Relaxed crystal structures

Bi2O2S (I4/mmm), relaxed in r2SCAN:
{"group": "I4/mmm", "cell": {"a": 3.839, "c": 12.029}, "sites": [["Bi", "4e", 0, 0, 0.356], ["O", "4d", 0, 0.5, 0.25], ["S", "2a", 0, 0, 0]]}

Sb2O2S (I4/mmm), relaxed in r2SCAN:
{"group": "I4/mmm", "cell": {"a": 3.731, "c": 11.537}, "sites": [["Sb", "4e", 0, 0, 0.3569], ["O", "4d", 0, 0.5, 0.25], ["S", "2a", 0, 0, 0]]}

PoOS (P4/nmm), relaxed in r2SCAN:
{"group": "P4/nmm", "origin": 2, "cell": {"a": 3.759, "c": 7.083}, "sites": [["Po", "2c", 0.25, 0.25, 0.1964], ["O", "2a", 0.75, 0.25, 0], ["S", "2c", 0.25, 0.25, 0.6423]]}

Pb3O2S (I4/mmm), relaxed in r2SCAN:
{"group": "I4/mmm", "cell": {"a": 4.018, "c": 23.222}, "sites": [["Pb", "4e", 0, 0, 0.3009], ["Pb", "2a", 0, 0, 0], ["O", "4d", 0, 0.5, 0.25], ["S", "2b", 0, 0, 0.5]]}

Pb3O2S (I4/mmm), relaxed in r2SCAN:
{"group": "I4/mmm", "cell": {"a": 4.042, "c": 18.279}, "sites": [["Pb", "4e", 0, 0, 0.3135], ["Pb", "2b", 0, 0, 0.5], ["O", "4d", 0, 0.5, 0.25], ["S", "2a", 0, 0, 0]]}
